Relaxed surfaces of ZrGeTe (P4/nmm)

Miller indices refer to the conventional cell with roughly a = 3.9 Å, c = 8.6 Å. A slab's termination, or an adsorbate's site, needn't be the most stable one. Unless it was free, the lattice is the bulk crystal's, which may come from another functional.

A (001) slab with H added as an adsorbate (Ge4HTe4Zr4), relaxed in RPBE with the first 8 atoms held:
13
Lattice="3.7636 3.7636 0 -3.7636 3.7636 0 0 0 22.0164" pbc="T T F"
Te -0.941 2.823 6.201
Te 2.823 2.823 6.201
Zr 0.941 0.941 7.567
Zr 0.941 4.704 7.567
Ge -0.941 0.941 9.758
Ge -2.823 2.823 9.758
Ge 0.941 2.823 9.758
Ge -0.941 4.704 9.758
H -0.936 0.941 11.479
Zr -0.939 2.877 12.002
Zr -0.939 6.531 12.002
Te -2.821 4.704 13.444
Te 0.942 4.704 13.444

A (001) slab with H added as an adsorbate (Ge4HTe4Zr4), relaxed in RPBE with the first 8 atoms held:
13
Lattice="3.7636 3.7636 0 -3.7636 3.7636 0 0 0 22.0164" pbc="T T F"
Te -0.941 2.823 6.201
Te 2.823 2.823 6.201
Zr 0.941 0.941 7.567
Zr 0.941 4.704 7.567
Ge -0.941 0.941 9.758
Ge -2.823 2.823 9.758
Ge 0.941 2.823 9.758
Ge -0.941 4.704 9.758
Zr -0.941 2.823 12.047
Zr 2.823 2.823 11.978
Te 0.941 0.941 13.339
Te 0.941 4.704 13.339
H 2.823 2.823 13.856
